Relaxed crystal structures

Y2Co (C2/m), relaxed in r2SCAN:
{"group": "C2/m", "cell": {"a": 12.48, "b": 3.602, "c": 8.14, "beta": 124.93}, "sites": [["Y", "4i", 0.0846, 0, 0.3954], ["Y", "4i", 0.3326, 0, 0.9234], ["Co", "4i", 0.3782, 0, 0.3067]]}

Y5Co5Ga (Cmcm), relaxed in r2SCAN:
{"group": "Cmcm", "cell": {"a": 4.232, "b": 10.272, "c": 20.062}, "sites": [["Y", "4c", 0, 0.269, 0.25], ["Y", "8f", 0, -0.0168, 0.1547], ["Y", "8f", 0, 0.2734, 0.0662], ["Co", "4c", 0, 0.5744, 0.25], ["Co", "8f", 0, 0.3234, 0.6519], ["Co", "8f", 0, 0.4348, 0.5536], ["Ga", "4a", 0, 0, 0]]}

Y12Co5Bi (Immm), relaxed in r2SCAN:
{"group": "Immm", "cell": {"a": 9.475, "b": 9.584, "c": 9.963}, "sites": [["Y", "8l", 0, 0.1984, 0.2086], ["Y", "8m", 0.3068, 0, 0.3119], ["Y", "8n", 0.2877, 0.1815, 0], ["Co", "2a", 0, 0, 0], ["Co", "4g", 0, 0.3829, 0], ["Co", "4j", 0.5, 0, 0.1085], ["Bi", "2c", 0.5, 0.5, 0]]}

Y2Co2Ga (Immm), relaxed in r2SCAN:
{"group": "Immm", "cell": {"a": 4.281, "b": 5.018, "c": 8.775}, "sites": [["Y", "4i", 0, 0, 0.3071], ["Co", "4g", 0, 0.2631, 0], ["Ga", "2b", 0, 0.5, 0.5]]}

Y6Co2Ga (Immm), relaxed in r2SCAN:
{"group": "Immm", "cell": {"a": 9.421, "b": 9.618, "c": 9.881}, "sites": [["Y", "8l", 0, 0.2955, 0.2276], ["Y", "8m", 0.2021, 0, 0.1803], ["Y", "8n", 0.2847, 0.3173, 0], ["Co", "4g", 0, 0.1174, 0], ["Co", "4i", 0, 0, 0.3907], ["Ga", "2b", 0, 0.5, 0.5], ["Ga", "2d", 0.5, 0, 0.5]]}

Y12Co5Ga (Immm), relaxed in r2SCAN:
{"group": "Immm", "cell": {"a": 9.407, "b": 9.515, "c": 9.836}, "sites": [["Y", "8l", 0, 0.3049, 0.2201], ["Y", "8m", 0.2019, 0, 0.1818], ["Y", "8n", 0.285, 0.3181, 0], ["Co", "4g", 0, 0.1187, 0], ["Co", "4i", 0, 0, 0.3906], ["Ga", "2b", 0, 0.5, 0.5], ["Co", "2d", 0.5, 0, 0.5]]}

YCoGe (Pnma), relaxed in r2SCAN:
{"group": "Pnma", "cell": {"a": 6.978, "b": 4.244, "c": 7.235}, "sites": [["Y", "4c", 0.0136, 0.25, 0.2017], ["Co", "4c", 0.3448, 0.25, 0.9374], ["Ge", "4c", 0.2041, 0.25, 0.6003]]}
